Ba4TiRu3O12 (R-3m)

The starting structure is a guess, made by putting other elements into another crystal's structure, and relaxing or resizing it with learned potentials.

How was it computed?
VASP relaxed the cell in r2SCAN, with PBE PAW potentials (O, Ti_sv, Ru_pv, Ba_sv_GW), a 520 eV cutoff, Gaussian smearing of 0.1 eV. A copy was also relaxed with PBEsol (VASP).

Computing times, on virtual CPUs of a shared Intel Xeon server
Method | k-points | One run
r2SCAN (VASP) | 7×7×7 | not given
r2SCAN (GPAW) | 7×7×7 | 2.1 h on 8 CPUs
PBEsol (VASP) | 7×7×7 | not given
r2SCAN+SOC (VASP) | 7×7×7 | not given
MS1 (VASP) | 7×7×7 | not given
One run is the wall time to compute the 20-atom cell from scratch, at fixed geometry with those k-points, plus any analysis of its bands, orbitals and charges, which differs between methods.

r2SCAN tends to overstate a metal's moments. r2SCAN often misses the gap of magnetic compounds like this one. Bulk Ba4TiRu3O12 was computed with parallel spins. At its relaxed geometry under PBEsol, one antiparallel start ends within 15 meV per magnetic atom, so the true order is left open. That test may not hold for r2SCAN, which finds much larger moments. The k-mesh alone can make changes of about 3% in the density of states, so its trend here is hardly resolved. A review of the runs doubts the density of states from r2SCAN (VASP), r2SCAN+SOC (VASP) and MS1 (VASP), as the average over energy may be far from the value at the Fermi level itself, and can even change the other way.

Where are the atoms?
data_Ba4TiRu3O12
_symmetry_space_group_name_H-M 'R-3m'
_symmetry_Int_Tables_number 166
_cell_length_a 5.735
_cell_length_b 5.735
_cell_length_c 28.421
_cell_angle_alpha 90
_cell_angle_beta 90
_cell_angle_gamma 120
loop_
_atom_site_label
_atom_site_fract_x
_atom_site_fract_y
_atom_site_fract_z
O1 0.02 0.51 0.122
O2 0.1646 0.3291 0.0393
Ti1 0 0 0
Ru1 0 0 0.5
Ru2 0 0 0.411
Ba1 0 0 0.1266
Ba2 0 0 0.2887

What does the calculation predict?
Property | Method and value
Formation energy (eV/atom) | r2SCAN gives −2.435
Spin moment per atom (μB) | r2SCAN gives 0.20, PBEsol gives 0.13
Volume per atom (Å³) | r2SCAN gives 13.49

It has no band gap in r2SCAN, and the states at the Fermi level are mainly Ru d and O p. PBEsol+DMFT in the program w2dynamics has no result, as it moved more charge than its fixed density allows.

What is known of its stability?
At 0 K, the machine-learned potential MACE-MPA-0 finds no imaginary vibration in a supercell of 80 atoms.